Relaxed crystal structures

SrMg8Zn4 (I4/mmm), relaxed in r2SCAN:
{"group": "I4/mmm", "cell": {"a": 9.88, "c": 5.527}, "sites": [["Sr", "2a", 0, 0, 0], ["Mg", "8i", 0.3496, 0, 0], ["Mg", "8j", 0.282, 0.5, 0], ["Zn", "8f", 0.25, 0.25, 0.25]]}

MgAu (Pm-3m), no spin, relaxed in r2SCAN:
{"group": "Pm-3m", "cell": {"a": 9.765}, "sites": [["Mg", "6e", 0.3334, 0, 0], ["Mg", "12i", 0, 0.3313, 0.3313], ["Mg", "8g", 0.3347, 0.3347, 0.3347], ["Au", "8g", 0.161, 0.161, 0.161], ["Au", "12j", 0.5, 0.168, 0.168], ["Au", "6f", 0.1634, 0.5, 0.5]]}

SrMg4Sn2 (P42/mnm), relaxed in r2SCAN:
{"group": "P4_2/mnm", "cell": {"a": 8.939, "c": 4.61}, "sites": [["Sr", "2a", 0, 0, 0], ["Mg", "8i", 0.1566, 0.5888, 0], ["Sn", "4f", 0.2862, 0.2862, 0]]}

SrAu10Zn2 (Fmmm), relaxed in r2SCAN:
{"group": "Fmmm", "cell": {"a": 5.486, "b": 12.717, "c": 13.972}, "sites": [["Sr", "4a", 0, 0, 0], ["Au", "8e", 0.25, 0.25, 0], ["Au", "16m", 0, 0.1105, 0.3794], ["Au", "16m", 0, 0.166, 0.174], ["Zn", "8d", 0.25, 0, 0.25]]}

SrRh4Zn8 (I4/mmm), relaxed in r2SCAN:
{"group": "I4/mmm", "cell": {"a": 8.552, "c": 5.598}, "sites": [["Sr", "2a", 0, 0, 0], ["Rh", "8f", 0.25, 0.25, 0.25], ["Zn", "8i", 0.3381, 0, 0], ["Zn", "8j", 0.268, 0.5, 0]]}

CaRh4Zn8 (I4/mmm), no spin, relaxed in r2SCAN:
{"group": "I4/mmm", "cell": {"a": 8.472, "c": 5.599}, "sites": [["Ca", "2a", 0, 0, 0], ["Rh", "8f", 0.25, 0.25, 0.25], ["Zn", "8i", 0.3321, 0, 0], ["Zn", "8j", 0.2699, 0.5, 0]]}

SrAg9Zn2 (I41/amd), relaxed in PBEsol:
{"group": "I4_1/amd", "origin": 2, "cell": {"a": 11.106, "c": 7.146}, "sites": [["Sr", "4a", 0, 0.75, 0.125], ["Ag", "4b", 0, 0.25, 0.375], ["Ag", "32i", 0.1222, 0.0476, 0.1848], ["Zn", "8d", 0, 0, 0.5]]}
